Relaxed crystal structures

Ni7Cu3 (C2/m), relaxed in r2SCAN:
{"group": "C2/m", "cell": {"a": 12.626, "b": 3.498, "c": 4.961, "beta": 101.3}, "sites": [["Ni", "2a", 0, 0, 0], ["Ni", "4i", 0.1999, 0, 0.5973], ["Ni", "4i", 0.4, 0, 0.6997], ["Ni", "4i", 0.4019, 0, 0.2015], ["Cu", "2c", 0, 0, 0.5], ["Cu", "4i", 0.1999, 0, 0.0992]]}

Ni7Cu3 (R-3m), relaxed in r2SCAN:
{"group": "R-3m", "cell": {"a": 2.477, "c": 60.848}, "sites": [["Cu", "3a", 0, 0, 0], ["Cu", "6c", 0, 0, 0.2989], ["Ni", "6c", 0, 0, 0.101], ["Ni", "6c", 0, 0, 0.1996], ["Ni", "6c", 0, 0, 0.4016], ["Ni", "3b", 0, 0, 0.5]]}

Ni7Cu3 (C2/m), relaxed in PBEsol:
{"group": "C2/m", "cell": {"a": 12.568, "b": 3.489, "c": 4.938, "beta": 101.23}, "sites": [["Ni", "2a", 0, 0, 0], ["Ni", "4i", 0.2, 0, 0.5969], ["Ni", "4i", 0.3999, 0, 0.7003], ["Ni", "4i", 0.4016, 0, 0.2021], ["Cu", "2c", 0, 0, 0.5], ["Cu", "4i", 0.1998, 0, 0.099]]}

Ni7Cu3 (R-3m), relaxed in PBEsol:
{"group": "R-3m", "cell": {"a": 2.465, "c": 60.611}, "sites": [["Cu", "3a", 0, 0, 0], ["Cu", "6c", 0, 0, 0.2989], ["Ni", "6c", 0, 0, 0.101], ["Ni", "6c", 0, 0, 0.1995], ["Ni", "6c", 0, 0, 0.4015], ["Ni", "3b", 0, 0, 0.5]]}

Sc2ZnGa5 (P4/mmm), relaxed in r2SCAN:
{"group": "P4/mmm", "cell": {"a": 4.059, "c": 8.068}, "sites": [["Sc", "1a", 0, 0, 0], ["Sc", "1b", 0, 0, 0.5], ["Zn", "1c", 0.5, 0.5, 0], ["Ga", "1d", 0.5, 0.5, 0.5], ["Ga", "4i", 0, 0.5, 0.2447]]}
